Relaxed point defects in Ni5Ge2 (P63cm)

Each is one defect in a periodic cell, named by the atoms that it adds and removes. Nearby atoms may have rearranged, and its site needn't be the most stable one. Unless it was free, the lattice is the bulk crystal's, which may come from another functional.

One interstitial F atom (FGe36Ni90), relaxed in PBEsol with the lattice free:
127
Lattice="-10.1146 -5.8397 0 10.1146 -5.8397 0 0 0 12.2129" pbc="T T T"
Ni -3.381 -5.845 0.009
Ni 3.361 -5.848 0.009
Ni -0.012 -0.006 0.009
Ni -0.011 -7.793 0.094
Ge 1.181 -9.796 0.884
Ge -2.342 -7.823 0.884
Ge 4.514 -7.761 0.893
Ge 7.87 -5.888 0.893
Ge -5.612 -5.846 0.893
Ge 1.129 -5.759 0.884
Ge -2.301 -3.891 0.893
Ge 4.476 -3.916 0.893
Ge 1.104 -1.938 0.893
Ni 3.367 -9.722 1.793
Ni -0.029 -3.904 1.793
Ni 6.745 -3.914 1.793
Ni -3.382 -1.953 1.799
Ni 3.361 -1.953 1.773
Ni -0.883 -10.111 2.045
Ni 2.433 -7.39 2.045
Ni -1.582 -5.879 2.045
Ni -4.324 -7.462 2.134
Ni -8.255 -5.854 2.134
Ni 5.237 -5.843 2.121
Ni -4.323 -4.223 2.121
Ni 2.433 -4.223 2.134
Ni -0.946 -1.633 2.121
F -0.011 -7.793 2.233
Ni 1.244 -9.527 3.32
Ni -2.14 -8.013 3.32
Ni 4.602 -8.009 3.277
Ni -5.891 -5.846 3.279
Ni 0.864 -5.84 3.32
Ni 7.611 -5.841 3.277
Ni -2.131 -3.69 3.277
Ni 4.616 -3.674 3.279
Ni 1.243 -2.18 3.279
Ge -3.384 -5.845 3.599
Ge 3.363 -5.845 3.599
Ge -0.011 -0.009 3.599
Ge -6.752 -3.905 4.329
Ge -0.007 -3.896 4.329
Ge 6.728 -3.899 4.329
Ge -3.382 -1.953 4.324
Ge 3.361 -1.953 4.333
Ni -1.044 -9.896 4.607
Ni -4.439 -7.628 4.643
Ni 2.327 -7.637 4.607
Ni -8.054 -5.87 4.643
Ni -1.315 -5.847 4.607
Ni 5.435 -5.85 4.619
Ni -4.417 -4.048 4.619
Ni 2.346 -4.041 4.643
Ni -1.051 -1.802 4.619
Ge -0.011 -7.793 4.681
Ni 4.618 -7.998 5.827
Ni 7.612 -5.859 5.827
Ni -5.882 -5.808 5.843
Ni -2.147 -3.682 5.827
Ni 4.644 -3.701 5.843
Ni 1.206 -2.191 5.843
Ni 1.299 -9.555 5.857
Ni -2.191 -8.047 5.857
Ni 0.86 -5.778 5.857
Ni -3.395 -5.848 6.109
Ni 3.366 -5.835 6.109
Ni -0.003 -0.017 6.109
Ge -1.15 -9.831 6.976
Ge -4.486 -7.76 7.008
Ge 2.324 -7.761 6.976
Ge -7.917 -5.846 7.008
Ge -1.206 -5.787 6.976
Ge 5.577 -5.832 6.984
Ge -4.503 -3.935 6.984
Ge 2.256 -3.934 7.008
Ge -1.106 -1.933 6.984
Ni -0.011 -7.793 7.513
Ni -3.382 -1.953 7.788
Ni -6.751 -3.911 7.861
Ni -0.002 -3.892 7.861
Ni 6.721 -3.896 7.861
Ni 3.361 -1.953 7.859
Ni 0.904 -10.033 8.247
Ni -2.409 -7.465 8.247
Ni 4.324 -7.457 8.23
Ni -5.246 -5.856 8.241
Ni 1.472 -5.88 8.247
Ni 8.228 -5.876 8.23
Ni -2.469 -4.207 8.23
Ni 4.285 -4.228 8.241
Ni 0.929 -1.617 8.241
Ni -1.325 -9.575 9.356
Ni -4.622 -8.016 9.383
Ni 2.19 -8.04 9.356
Ni -7.626 -5.835 9.383
Ni -0.897 -5.764 9.356
Ni 5.87 -5.832 9.363
Ni -4.649 -3.681 9.363
Ni 2.101 -3.688 9.383
Ni -1.253 -2.187 9.363
Ge -0.004 -11.672 9.722
Ge -3.374 -5.86 9.722
Ge 3.345 -5.847 9.722
Ge -0.011 -7.793 9.968
Ge -6.749 -3.928 10.429
Ge 0.011 -3.882 10.429
Ge 6.705 -3.89 10.429
Ge -3.382 -1.953 10.354
Ge 3.361 -1.953 10.404
Ni 4.462 -7.613 10.716
Ni -5.449 -5.873 10.74
Ni 8.024 -5.917 10.716
Ni -2.403 -4.01 10.716
Ni 4.371 -4.044 10.74
Ni 1.046 -1.783 10.74
Ni 0.93 -9.807 10.76
Ni -2.225 -7.601 10.76
Ni 1.263 -5.972 10.76
Ni -1.503 -9.702 11.908
Ni 2.388 -8.131 11.908
Ni -4.598 -8.015 11.927
Ni -7.64 -5.815 11.927
Ni 5.851 -5.79 11.926
Ni -0.918 -5.547 11.908
Ni -4.676 -3.718 11.926
Ni 2.09 -3.71 11.927
Ni -1.207 -2.191 11.926
